Relaxed structures from a DFT study of these cases:
- Zn in place of one Cu atom 1.0 Å below the Al-terminated θ-CuAl2(001) surface
- Zn in place of one Cu atom 3.5 Å below the Al-terminated θ-CuAl2(001) surface

They can include metastable forms, forms that only their symmetry keeps from distorting, and reference structures, such as a clean host or a free molecule. Many lattices were held, and may come from another functional. Learned potentials proposed many of the starting structures, and made any amorphous part.

A slab (48 Al, 19 Cu and 1 Zn atoms), relaxed in rev-vdW-DF2 with the first 24 atoms held:
68
Lattice="8.5418 0 0 0 8.5418 0 0 0 25.7" pbc="T T F"
Al 2.135 0.783 5.5
Al 5.054 2.135 5.5
Al 7.758 2.135 5.5
Al 2.135 3.488 5.5
Al 6.406 5.054 5.5
Al 0.783 6.406 5.5
Al 3.488 6.406 5.5
Al 6.406 7.758 5.5
Cu 0 0 6.717
Cu 4.271 0 6.717
Cu 0 4.271 6.717
Cu 4.271 4.271 6.717
Al 6.406 0.783 7.934
Al 0.783 2.135 7.934
Al 3.488 2.135 7.934
Al 6.406 3.488 7.934
Al 2.135 5.054 7.934
Al 5.054 6.406 7.934
Al 7.758 6.406 7.934
Al 2.135 7.758 7.934
Cu 0 0 9.15
Cu 4.271 0 9.15
Cu 0 4.271 9.15
Cu 4.271 4.271 9.15
Al 2.128 0.78 10.359
Al 5.052 2.138 10.356
Al 7.77 2.142 10.374
Al 2.125 3.498 10.374
Al 6.412 5.042 10.376
Al 0.767 6.397 10.378
Al 3.486 6.401 10.354
Al 6.409 7.761 10.357
Cu 4.267 8.539 11.544
Cu 4.266 4.269 11.555
Cu 8.538 4.268 11.601
Cu 8.537 8.54 11.559
Al 6.407 0.797 12.718
Al 3.459 2.137 12.711
Al 5.068 6.397 12.714
Al 2.123 7.737 12.715
Al 0.75 2.143 12.78
Al 6.413 3.505 12.769
Al 2.117 5.029 12.773
Al 7.776 6.391 12.777
Cu 4.263 8.537 13.93
Cu 4.264 4.265 13.967
Cu 8.534 8.536 13.976
Cu 8.534 4.265 14.105
Al 2.133 0.785 15.102
Al 5.064 2.124 15.094
Al 3.463 6.405 15.097
Al 6.394 7.743 15.103
Al 7.756 2.1 15.208
Al 2.16 3.478 15.188
Al 6.369 5.052 15.19
Al 0.77 6.429 15.2
Cu 4.264 4.265 16.45
Cu 4.26 8.532 16.368
Cu 8.534 8.539 16.471
Zn 8.53 4.26 16.746
Al 6.356 0.687 17.468
Al 0.986 2.008 17.466
Al 3.594 2.097 17.469
Al 6.271 3.303 17.468
Al 2.25 5.216 17.467
Al 4.954 6.428 17.461
Al 7.566 6.524 17.474
Al 2.16 7.829 17.465

A slab (48 Al, 19 Cu and 1 Zn atoms), relaxed in rev-vdW-DF2 with the first 24 atoms held:
68
Lattice="8.5418 0 0 0 8.5418 0 0 0 25.7" pbc="T T F"
Al 2.135 0.783 5.5
Al 5.054 2.135 5.5
Al 7.758 2.135 5.5
Al 2.135 3.488 5.5
Al 6.406 5.054 5.5
Al 0.783 6.406 5.5
Al 3.488 6.406 5.5
Al 6.406 7.758 5.5
Cu 0 0 6.717
Cu 4.271 0 6.717
Cu 0 4.271 6.717
Cu 4.271 4.271 6.717
Al 6.406 0.783 7.934
Al 0.783 2.135 7.934
Al 3.488 2.135 7.934
Al 6.406 3.488 7.934
Al 2.135 5.054 7.934
Al 5.054 6.406 7.934
Al 7.758 6.406 7.934
Al 2.135 7.758 7.934
Cu 0 0 9.15
Cu 4.271 0 9.15
Cu 0 4.271 9.15
Cu 4.271 4.271 9.15
Al 2.131 0.777 10.371
Al 5.045 2.137 10.359
Al 7.765 2.13 10.371
Al 2.137 3.497 10.359
Al 6.403 5.044 10.36
Al 0.779 6.409 10.37
Al 3.498 6.403 10.36
Al 6.41 7.762 10.369
Cu -0.001 4.269 11.561
Cu 4.27 4.269 11.567
Cu 0 8.54 11.593
Cu 4.271 8.54 11.56
Al 6.363 0.802 12.73
Al 0.803 2.177 12.733
Al 7.735 6.361 12.729
Al 2.179 7.733 12.73
Al 3.497 2.134 12.754
Al 6.406 3.496 12.755
Al 2.134 5.039 12.756
Al 5.041 6.404 12.755
Cu 4.271 4.267 13.998
Cu 8.54 4.269 14.002
Zn -0.001 8.537 14.024
Cu 4.269 8.54 14.001
Al 2.193 0.804 15.213
Al 5.053 2.133 15.176
Al 7.74 2.19 15.214
Al 2.135 3.491 15.177
Al 6.405 5.051 15.177
Al 0.807 6.344 15.215
Al 3.494 6.403 15.176
Al 6.347 7.737 15.214
Cu 4.272 0.002 16.521
Cu 0.001 4.27 16.523
Cu 4.274 4.271 16.49
Cu 0.003 8.539 16.507
Al 6.412 0.841 17.471
Al 0.85 2.132 17.467
Al 3.483 2.148 17.493
Al 6.396 3.475 17.491
Al 2.15 5.063 17.492
Al 5.062 6.396 17.493
Al 7.695 6.407 17.468
Al 2.136 7.697 17.469
